Relaxed structures from a DFT study of Ti on Al's site at the 1/2⟨110⟩ edge dislocation in Al (Fm-3m)

They can include metastable forms and reference structures, such as a clean host or a free molecule. Learned potentials proposed many of the starting structures, and made any amorphous part.

The defect in the dipole's cell (Al743Ti), relaxed in PBEsol with the first 504 atoms held:
744
Lattice="44.2214 0 0 0.0733 27.8419 2.4589 0 0 9.8355" pbc="T T T"
Al 5.705 1.381 0.748
Al 17.616 1.38 0.744
Al 8.663 1.494 0.717
Al 11.652 1.538 0.703
Al 14.649 1.497 0.713
Al 38.201 0.826 0.834
Al 41.128 0.952 0.814
Al 23.516 1.069 0.798
Al 44.054 1.094 0.795
Al 2.763 1.239 0.775
Al 20.571 1.227 0.774
Al 29.549 7.71 0.784
Al 32.38 7.662 0.786
Al 35.214 7.672 0.785
Al 38.047 7.735 0.78
Al 26.724 7.805 0.781
Al 40.875 7.838 0.775
Al 23.913 7.932 0.781
Al 43.688 7.966 0.775
Al 2.254 8.104 0.787
Al 21.132 8.079 0.795
Al 18.395 8.247 0.841
Al 4.997 8.258 0.827
Al 7.69 8.405 0.917
Al 15.707 8.394 0.939
Al 10.361 8.413 1.019
Al 13.035 8.398 1.031
Al 7.086 3.719 1.524
Al 16.238 3.718 1.517
Al 10.112 3.793 1.476
Al 13.195 3.79 1.47
Al 33.798 3.027 1.644
Al 27.994 3.139 1.628
Al 30.898 3.052 1.641
Al 36.697 3.073 1.636
Al 39.597 3.172 1.621
Al 25.085 3.265 1.61
Al 42.499 3.298 1.605
Al 1.188 3.435 1.587
Al 22.164 3.411 1.589
Al 4.118 3.578 1.564
Al 19.221 3.568 1.561
Al 39.405 10.11 1.591
Al 42.198 10.234 1.595
Al 0.751 10.38 1.605
Al 22.637 10.352 1.61
Al 3.505 10.539 1.625
Al 19.889 10.521 1.634
Al 0.529 17.454 1.637
Al 3.306 17.599 1.646
Al 6.101 17.719 1.649
Al 17.312 17.719 1.646
Al 8.904 17.8 1.65
Al 11.71 17.828 1.65
Al 14.514 17.8 1.649
Al 6.241 10.697 1.658
Al 17.155 10.689 1.668
Al 8.977 10.79 1.696
Al 11.7 10.8 1.716
Al 14.421 10.78 1.704
Al 11.655 6.036 2.095
Al 8.524 6.027 2.199
Al 14.783 6.018 2.173
Al 5.454 5.922 2.335
Al 17.883 5.912 2.322
Al 32.364 5.342 2.441
Al 29.497 5.393 2.436
Al 35.23 5.352 2.439
Al 38.097 5.42 2.431
Al 26.625 5.492 2.425
Al 40.967 5.527 2.42
Al 23.745 5.62 2.411
Al 43.842 5.652 2.407
Al 2.512 5.784 2.388
Al 20.845 5.761 2.386
Al 40.745 12.508 2.413
Al 43.51 12.657 2.426
Al 2.047 12.819 2.445
Al 21.346 12.799 2.448
Al 1.468 26.739 2.443
Al 22.008 26.727 2.445
Al 4.394 26.88 2.424
Al 19.069 26.879 2.423
Al 7.321 27.003 2.404
Al 16.133 27.007 2.401
Al 4.802 12.976 2.467
Al 18.598 12.964 2.473
Al 7.563 13.094 2.491
Al 10.326 13.146 2.512
Al 13.083 13.143 2.515
Al 15.841 13.085 2.497
Al 43.249 19.729 2.456
Al 1.818 19.867 2.466
Al 4.633 19.992 2.464
Al 18.784 19.995 2.46
Al 7.463 20.091 2.46
Al 10.297 20.148 2.455
Al 13.13 20.15 2.454
Al 15.961 20.096 2.456
Al 42.76 26.595 2.463
Al 22.045 1.147 3.245
Al 1.297 1.166 3.244
Al 4.233 1.311 3.221
Al 19.095 1.305 3.219
Al 7.181 1.444 3.191
Al 16.135 1.446 3.186
Al 10.153 1.526 3.166
Al 13.155 1.528 3.164
Al 30.964 7.679 3.245
Al 33.797 7.66 3.245
Al 36.631 7.697 3.241
Al 28.135 7.753 3.241
Al 39.463 7.782 3.236
Al 25.316 7.866 3.239
Al 42.284 7.9 3.233
Al 0.865 8.034 3.237
Al 22.517 8.003 3.244
Al 42.077 14.936 3.246
Al 39.665 0.886 3.283
Al 42.591 1.023 3.263
Al 3.632 8.179 3.261
Al 19.757 8.16 3.271
Al 6.349 8.34 3.325
Al 17.047 8.333 3.343
Al 0.611 15.098 3.266
Al 20.027 15.244 3.281
Al 3.373 15.255 3.282
Al 6.145 15.385 3.292
Al 17.263 15.379 3.293
Al 8.927 15.467 3.3
Al 11.709 15.494 3.305
Al 14.488 15.464 3.302
Al 0.233 22.114 3.297
Al 3.112 22.243 3.283
Al 5.983 22.359 3.272
Al 8.851 22.444 3.263
Al 14.583 22.448 3.261
Al 17.453 22.364 3.269
Al 11.717 22.477 3.258
Al 9.027 8.428 3.433
Al 11.697 8.394 3.499
Al 14.37 8.41 3.452
Al 11.652 3.796 3.923
Al 2.65 3.506 4.036
Al 20.697 3.488 4.035
Al 17.735 3.647 4
Al 5.596 3.651 4.005
Al 8.59 3.769 3.958
Al 14.726 3.768 3.95
Al 38.005 10.061 4.05
Al 32.348 3.03 4.102
Al 35.247 3.042 4.1
Al 29.447 3.089 4.094
Al 38.147 3.118 4.088
Al 26.541 3.199 4.078
Al 41.047 3.233 4.072
Al 23.627 3.337 4.059
Al 43.952 3.366 4.055
Al 40.803 10.168 4.051
Al 24.019 10.274 4.062
Al 43.587 10.305 4.057
Al 21.261 10.434 4.079
Al 2.13 10.458 4.072
Al 4.874 10.62 4.099
Al 18.521 10.609 4.109
Al 15.787 10.747 4.146
Al 7.609 10.757 4.136
Al 43.371 17.377 4.088
Al 1.915 17.529 4.102
Al 4.702 17.663 4.107
Al 18.706 17.662 4.103
Al 7.502 17.765 4.108
Al 10.307 17.821 4.109
Al 13.113 17.821 4.108
Al 15.914 17.766 4.107
Al 42.873 24.327 4.119
Al 1.567 24.467 4.101
Al 4.472 24.598 4.084
Al 18.979 24.6 4.082
Al 7.372 24.71 4.068
Al 16.072 24.715 4.065
Al 10.271 24.779 4.057
Al 13.17 24.782 4.056
Al 10.341 10.801 4.169
Al 13.059 10.794 4.173
Al 10.096 6.039 4.586
Al 13.213 6.032 4.57
Al 6.968 5.985 4.738
Al 16.353 5.978 4.715
Al 19.376 5.836 4.822
Al 3.973 5.853 4.828
Al 11.724 27.094 4.846
Al 33.797 5.339 4.899
Al 28.062 5.438 4.89
Al 30.931 5.361 4.898
Al 36.663 5.38 4.894
Al 39.532 5.47 4.885
Al 25.187 5.554 4.878
Al 42.403 5.588 4.873
Al 1.063 5.718 4.858
Al 22.299 5.689 4.859
Al 42.129 12.58 4.878
Al 0.669 12.738 4.894
Al 3.424 12.899 4.914
Al 19.973 12.884 4.919
Al 6.181 13.042 4.938
Al 17.221 13.032 4.944
Al 0.419 19.799 4.922
Al 3.223 19.931 4.925
Al 6.047 20.046 4.921
Al 17.374 20.05 4.917
Al 8.88 20.126 4.916
Al 14.546 20.129 4.914
Al 11.713 20.156 4.913
Al 41.292 26.522 4.933
Al 44.226 26.667 4.911
Al 2.931 26.811 4.892
Al 20.538 26.804 4.893
Al 5.857 26.946 4.872
Al 17.601 26.947 4.871
Al 8.787 27.05 4.854
Al 14.664 27.054 4.852
Al 8.945 13.128 4.961
Al 14.462 13.121 4.967
Al 11.705 13.151 4.976
Al 8.663 1.494 5.635
Al 11.652 1.538 5.621
Al 14.649 1.497 5.631
Al 41.128 0.952 5.732
Al 23.516 1.069 5.716
Al 44.054 1.094 5.713
Al 2.763 1.239 5.692
Al 20.571 1.227 5.692
Al 5.705 1.381 5.666
Al 17.616 1.38 5.662
Al 29.549 7.71 5.702
Al 32.38 7.662 5.704
Al 35.214 7.672 5.702
Al 38.047 7.735 5.698
Al 26.724 7.805 5.698
Al 40.875 7.838 5.693
Al 23.913 7.932 5.698
Al 43.688 7.966 5.693
Al 2.254 8.104 5.704
Al 21.132 8.079 5.712
Al 4.997 8.258 5.745
Al 43.454 15.017 5.716
Al 1.99 15.178 5.734
Al 4.758 15.325 5.746
Al 18.647 15.317 5.747
Al 1.674 22.179 5.749
Al 4.548 22.304 5.736
Al 18.89 22.308 5.734
Al 7.418 22.407 5.726
Al 16.018 22.412 5.723
Al 10.284 22.468 5.719
Al 13.15 22.47 5.718
Al 38.201 0.826 5.752
Al 18.395 8.247 5.759
Al 7.69 8.405 5.835
Al 7.536 15.433 5.756
Al 15.876 15.428 5.757
Al 10.318 15.488 5.762
Al 13.099 15.486 5.763
Al 43.008 22.048 5.767
Al 10.361 8.413 5.937
Al 13.035 8.397 5.948
Al 15.707 8.394 5.856
Al 7.086 3.719 6.442
Al 16.238 3.718 6.435
Al 10.112 3.792 6.393
Al 13.195 3.789 6.388
Al 27.994 3.139 6.546
Al 39.597 3.172 6.539
Al 25.085 3.265 6.528
Al 42.499 3.298 6.522
Al 1.188 3.435 6.505
Al 22.164 3.411 6.507
Al 4.118 3.578 6.481
Al 19.221 3.568 6.479
Al 39.405 10.11 6.509
Al 42.198 10.234 6.512
Al 0.751 10.38 6.522
Al 22.637 10.352 6.528
Al 3.505 10.539 6.543
Al 20.435 24.532 6.55
Al 5.922 24.658 6.534
Al 17.525 24.662 6.532
Al 8.822 24.752 6.52
Al 11.72 24.79 6.514
Al 14.621 24.756 6.518
Al 33.798 3.027 6.561
Al 30.898 3.052 6.558
Al 36.697 3.073 6.554
Al 19.889 10.521 6.552
Al 6.241 10.697 6.576
Al 17.155 10.689 6.586
Al 8.977 10.79 6.614
Al 11.7 10.8 6.634
Al 14.421 10.78 6.622
Al 0.529 17.454 6.555
Al 3.306 17.599 6.564
Al 6.101 17.719 6.567
Al 17.312 17.719 6.564
Al 8.904 17.8 6.567
Al 11.71 17.828 6.567
Al 14.514 17.8 6.566
Al 41.407 24.255 6.591
Al 0.112 24.398 6.568
Al 3.02 24.534 6.551
Al 11.655 6.036 7.013
Al 8.525 6.027 7.116
Al 14.782 6.018 7.09
Al 17.883 5.912 7.24
Al 38.097 5.42 7.349
Al 26.625 5.492 7.343
Al 40.967 5.527 7.338
Al 23.745 5.62 7.328
Al 43.842 5.652 7.325
Al 2.512 5.784 7.306
Al 20.845 5.761 7.304
Al 5.454 5.922 7.253
Al 40.745 12.508 7.331
Al 43.51 12.657 7.344
Al 4.394 26.88 7.342
Al 19.069 26.879 7.341
Al 7.321 27.003 7.321
Al 16.133 27.007 7.319
Al 10.255 27.081 7.307
Al 13.195 27.084 7.307
Al 32.364 5.342 7.358
Al 29.497 5.393 7.354
Al 35.23 5.352 7.356
Al 2.047 12.819 7.362
Al 21.346 12.799 7.365
Al 4.802 12.976 7.385
Al 18.598 12.964 7.391
Al 7.563 13.094 7.408
Al 10.326 13.146 7.43
Al 13.083 13.143 7.433
Al 15.841 13.085 7.415
Al 43.249 19.729 7.374
Al 1.818 19.867 7.383
Al 4.633 19.992 7.382
Al 18.784 19.995 7.377
Al 7.463 20.091 7.377
Al 10.297 20.148 7.373
Al 13.13 20.15 7.372
Al 15.961 20.096 7.374
Al 42.76 26.595 7.38
Al 1.468 26.739 7.361
Al 22.008 26.727 7.363
Al 4.233 1.311 8.139
Al 19.095 1.305 8.136
Al 7.181 1.444 8.108
Al 16.135 1.446 8.104
Al 10.153 1.526 8.083
Al 13.154 1.528 8.081
Al 39.665 0.886 8.2
Al 42.591 1.023 8.18
Al 22.045 1.147 8.163
Al 1.297 1.166 8.161
Al 30.964 7.68 8.162
Al 33.797 7.66 8.162
Al 36.631 7.697 8.159
Al 28.135 7.753 8.158
Al 39.463 7.782 8.153
Al 25.316 7.866 8.156
Al 42.284 7.9 8.15
Al 0.865 8.034 8.155
Al 22.518 8.003 8.161
Al 3.632 8.179 8.178
Al 19.757 8.159 8.188
Al 6.349 8.34 8.242
Al 42.077 14.936 8.164
Al 0.611 15.098 8.184
Al 20.027 15.244 8.198
Al 3.373 15.255 8.199
Al 6.145 15.385 8.21
Al 17.263 15.379 8.211
Al 8.927 15.467 8.218
Al 11.709 15.494 8.223
Al 14.488 15.464 8.22
Al 0.233 22.114 8.215
Al 3.112 22.243 8.201
Al 5.983 22.359 8.19
Al 8.851 22.444 8.18
Al 14.583 22.448 8.178
Al 17.453 22.364 8.187
Al 11.717 22.477 8.176
Al 17.047 8.334 8.26
Al 9.026 8.428 8.35
Al 11.697 8.394 8.416
Al 14.37 8.41 8.369
Al 11.652 3.796 8.841
Al 17.735 3.647 8.917
Al 5.597 3.651 8.922
Al 8.59 3.769 8.875
Al 14.726 3.768 8.867
Al 32.348 3.03 9.02
Al 35.247 3.042 9.017
Al 29.447 3.089 9.011
Al 38.147 3.118 9.005
Al 26.541 3.199 8.996
Al 41.047 3.233 8.989
Al 23.627 3.337 8.976
Al 43.952 3.366 8.972
Al 2.649 3.506 8.953
Al 20.697 3.488 8.953
Al 38.005 10.061 8.967
Al 40.803 10.168 8.969
Al 24.019 10.274 8.979
Al 43.587 10.305 8.975
Al 21.261 10.434 8.996
Al 2.13 10.458 8.99
Al 4.874 10.62 9.017
Al 18.522 10.609 9.026
Al 43.371 17.377 9.005
Al 1.915 17.529 9.019
Al 4.702 17.663 9.024
Al 18.706 17.662 9.021
Al 7.502 17.765 9.025
Al 10.307 17.821 9.026
Al 13.113 17.821 9.025
Al 15.914 17.766 9.024
Al 42.874 24.327 9.037
Al 1.567 24.467 9.018
Al 4.472 24.598 9.001
Al 18.979 24.6 8.999
Al 7.372 24.71 8.985
Al 16.072 24.715 8.983
Al 10.271 24.779 8.975
Al 13.17 24.782 8.974
Al 15.787 10.747 9.063
Al 7.609 10.757 9.053
Al 10.341 10.801 9.086
Al 13.059 10.794 9.09
Al 10.095 6.039 9.503
Al 13.213 6.032 9.488
Al 16.352 5.978 9.631
Al 19.376 5.836 9.739
Al 3.973 5.853 9.745
Al 6.968 5.985 9.654
Al 33.797 5.339 9.816
Al 28.062 5.438 9.807
Al 30.931 5.361 9.815
Al 36.663 5.38 9.811
Al 39.532 5.47 9.802
Al 25.187 5.554 9.795
Al 42.403 5.588 9.79
Al 1.063 5.718 9.775
Al 22.299 5.689 9.777
Al 42.129 12.58 9.795
Al 0.669 12.738 9.811
Al 3.424 12.899 9.832
Al 19.973 12.884 9.837
Al 0.419 19.799 9.839
Al 3.223 19.932 9.842
Al 6.047 20.046 9.838
Al 17.374 20.05 9.834
Al 8.88 20.126 9.833
Al 14.546 20.129 9.831
Al 11.713 20.156 9.83
Al 44.226 26.667 9.828
Al 2.931 26.811 9.81
Al 20.538 26.804 9.81
Al 5.857 26.946 9.79
Al 17.601 26.948 9.788
Al 8.787 27.05 9.771
Al 11.724 27.094 9.764
Al 14.664 27.054 9.77
Al 6.181 13.042 9.855
Al 17.221 13.032 9.861
Al 8.945 13.128 9.878
Al 14.462 13.122 9.884
Al 11.705 13.151 9.893
Al 41.292 26.522 9.85
Al 43.454 15.017 10.633
Al 7.418 22.407 10.643
Al 16.018 22.412 10.64
Al 10.284 22.468 10.636
Al 13.15 22.47 10.635
Al 1.99 15.178 10.651
Al 4.758 15.325 10.664
Al 18.647 15.317 10.664
Al 7.536 15.433 10.673
Al 15.876 15.428 10.674
Al 10.318 15.488 10.68
Al 13.099 15.486 10.681
Al 43.008 22.048 10.684
Al 1.674 22.179 10.666
Al 4.548 22.304 10.654
Al 18.89 22.308 10.651
Al 17.525 24.662 11.449
Al 8.822 24.751 11.437
Al 11.72 24.79 11.431
Al 14.621 24.756 11.435
Al 41.407 24.255 11.508
Al 0.112 24.398 11.485
Al 3.02 24.534 11.468
Al 20.435 24.532 11.468
Al 5.922 24.658 11.452
Al 10.255 27.081 12.225
Al 13.195 27.084 12.224
Al 29.395 0.793 0.845
Al 26.459 0.913 0.824
Al 32.331 0.729 0.855
Al 35.275 0.746 0.855
Al 33.801 17.014 1.515
Al 30.993 10.01 1.587
Al 33.796 9.988 1.588
Al 36.602 10.024 1.588
Al 28.196 10.082 1.591
Al 25.407 10.199 1.596
Al 36.523 17.023 1.553
Al 28.316 17.095 1.554
Al 39.254 17.139 1.587
Al 25.589 17.252 1.599
Al 41.995 17.298 1.618
Al 22.854 17.441 1.624
Al 20.093 17.596 1.64
Al 35.116 19.384 2.241
Al 29.759 19.458 2.219
Al 32.443 19.474 2.157
Al 37.79 19.425 2.339
Al 32.403 12.329 2.381
Al 35.184 12.333 2.392
Al 29.629 12.377 2.386
Al 37.968 12.394 2.403
Al 26.856 12.476 2.405
Al 24.093 12.625 2.422
Al 27.078 19.52 2.376
Al 40.496 19.578 2.426
Al 24.36 19.713 2.432
Al 21.586 19.867 2.46
Al 30.889 26.301 2.532
Al 33.905 26.292 2.55
Al 36.876 26.34 2.527
Al 27.919 26.41 2.511
Al 39.824 26.452 2.491
Al 24.959 26.566 2.474
Al 31.036 14.687 3.164
Al 33.795 14.662 3.174
Al 36.56 14.692 3.2
Al 28.275 14.758 3.199
Al 39.322 14.79 3.224
Al 25.518 14.897 3.232
Al 33.805 0.727 3.314
Al 27.926 0.848 3.294
Al 30.863 0.753 3.309
Al 36.741 0.778 3.306
Al 24.987 0.988 3.269
Al 22.774 15.076 3.258
Al 41.555 21.979 3.325
Al 23.232 22.107 3.302
Al 20.332 22.247 3.285
Al 38.582 21.844 3.4
Al 26.172 21.954 3.371
Al 29.22 21.83 3.494
Al 32.4 21.801 3.625
Al 35.506 21.778 3.557
Al 32.427 17.026 3.919
Al 29.705 17.065 3.937
Al 29.595 10.042 4.048
Al 32.393 9.995 4.047
Al 35.198 9.999 4.047
Al 35.151 17.01 3.99
Al 37.882 17.075 4.028
Al 26.964 17.168 4.037
Al 26.8 10.135 4.051
Al 40.62 17.218 4.064
Al 24.233 17.356 4.073
Al 21.48 17.522 4.093
Al 39.931 24.181 4.148
Al 24.847 24.301 4.132
Al 21.902 24.46 4.102
Al 27.818 24.14 4.182
Al 30.838 24.052 4.235
Al 36.954 24.06 4.206
Al 33.922 24.028 4.252
Al 31.101 19.415 4.67
Al 33.773 19.41 4.658
Al 36.444 19.387 4.746
Al 33.792 12.322 4.848
Al 31.016 12.35 4.843
Al 28.427 19.447 4.778
Al 28.242 12.418 4.857
Al 36.575 12.356 4.856
Al 39.358 12.446 4.867
Al 25.473 12.544 4.871
Al 22.718 12.711 4.893
Al 39.132 19.498 4.852
Al 25.734 19.63 4.871
Al 41.865 19.655 4.903
Al 22.982 19.793 4.911
Al 20.19 19.935 4.919
Al 23.484 26.645 4.918
Al 32.392 26.288 5
Al 35.39 26.301 5.004
Al 29.402 26.351 4.988
Al 38.348 26.387 4.968
Al 26.439 26.481 4.954
Al 29.657 14.711 5.636
Al 32.415 14.665 5.623
Al 35.172 14.673 5.644
Al 26.457 0.914 5.74
Al 37.937 14.735 5.67
Al 26.899 14.822 5.674
Al 40.698 14.861 5.693
Al 24.15 14.987 5.703
Al 21.403 15.163 5.728
Al 32.332 0.726 5.773
Al 35.273 0.743 5.769
Al 29.396 0.789 5.764
Al 40.081 21.91 5.809
Al 24.692 22.03 5.785
Al 21.778 22.18 5.751
Al 37.03 21.789 5.945
Al 27.735 21.858 5.91
Al 30.788 21.813 5.975
Al 33.896 21.762 6.068
Al 31.065 17.015 6.375
Al 33.775 17.014 6.424
Al 30.993 10.01 6.507
Al 33.795 9.992 6.507
Al 36.601 10.025 6.507
Al 28.197 10.086 6.509
Al 25.408 10.2 6.514
Al 36.508 17.032 6.467
Al 28.341 17.092 6.457
Al 39.247 17.141 6.508
Al 25.603 17.257 6.513
Al 41.993 17.297 6.535
Al 22.862 17.442 6.545
Al 20.095 17.596 6.556
Al 38.446 24.109 6.632
Al 26.337 24.2 6.616
Al 23.367 24.383 6.574
Al 32.359 24.02 6.706
Al 35.43 24.016 6.694
Al 29.337 24.07 6.684
Al 32.427 19.404 7.128
Al 35.117 19.388 7.145
Al 29.757 19.394 7.173
Al 32.4 12.337 7.305
Al 35.181 12.339 7.312
Al 29.631 12.386 7.311
Al 37.966 12.396 7.32
Al 26.859 12.483 7.324
Al 24.096 12.626 7.339
Al 37.787 19.425 7.27
Al 27.068 19.519 7.28
Al 40.496 19.576 7.339
Al 24.36 19.714 7.36
Al 21.587 19.866 7.374
Al 36.867 26.329 7.445
Al 27.924 26.405 7.426
Al 39.822 26.451 7.407
Al 24.965 26.558 7.39
Al 30.897 26.308 7.453
Al 33.885 26.277 7.461
Al 31.037 14.733 8.095
Al 33.787 14.674 8.097
Al 36.55 14.697 8.113
Al 28.282 14.771 8.122
Al 39.318 14.792 8.14
Al 25.526 14.9 8.145
Al 30.861 0.745 8.228
Al 33.806 0.73 8.234
Al 27.926 0.849 8.211
Al 36.74 0.778 8.221
Al 24.991 0.987 8.187
Al 22.778 15.079 8.174
Al 41.555 21.978 8.241
Al 23.23 22.11 8.223
Al 20.331 22.246 8.199
Al 38.591 21.845 8.316
Al 26.182 21.937 8.277
Al 29.385 21.779 8.492
Al 32.364 21.783 8.523
Al 35.459 21.765 8.485
Al 35.142 17.012 8.907
Al 29.707 17.122 8.893
Al 32.415 17.095 8.875
Al 37.879 17.076 8.948
Al 29.597 10.042 8.967
Al 32.392 9.994 8.966
Al 35.197 10.004 8.965
Al 26.802 10.14 8.969
Al 26.965 17.163 8.952
Al 40.622 17.216 8.981
Al 24.233 17.357 8.99
Al 21.477 17.521 9.011
Al 24.845 24.298 9.047
Al 21.9 24.46 9.02
Al 27.839 24.105 9.089
Al 36.953 24.053 9.117
Al 39.937 24.184 9.067
Al 33.904 24.012 9.168
Al 30.863 24.077 9.162
Al 33.772 19.42 9.584
Ti 31.085 19.504 9.57
Al 28.41 19.441 9.695
Al 36.442 19.388 9.668
Al 33.788 12.332 9.765
Al 28.247 12.43 9.774
Al 31.016 12.378 9.762
Al 36.575 12.356 9.773
Al 39.357 12.447 9.783
Al 25.475 12.546 9.789
Al 22.719 12.711 9.81
Al 39.136 19.497 9.768
Al 25.73 19.622 9.791
Al 41.863 19.656 9.821
Al 22.976 19.793 9.828
Al 20.188 19.934 9.836
Al 23.487 26.644 9.833
Al 29.394 26.343 9.903
Al 32.406 26.289 9.928
Al 35.389 26.301 9.911
Al 38.35 26.388 9.883
Al 26.447 26.476 9.861
Al 32.411 14.718 10.546
Al 35.175 14.671 10.564
Al 37.938 14.732 10.586
Al 26.894 14.821 10.593
Al 29.661 14.764 10.562
Al 40.698 14.859 10.611
Al 24.147 14.984 10.619
Al 21.402 15.163 10.646
Al 40.082 21.909 10.729
Al 24.688 22.03 10.698
Al 21.772 22.18 10.669
Al 37.052 21.797 10.846
Al 27.632 21.876 10.788
Al 30.869 21.813 11.005
Al 33.967 21.786 10.994
Al 31.069 17.125 11.297
Al 38.452 24.115 11.547
Al 26.325 24.224 11.527
Al 23.368 24.381 11.492
Al 32.4 24.03 11.64
Al 35.459 24.041 11.603
Al 29.315 24.057 11.575
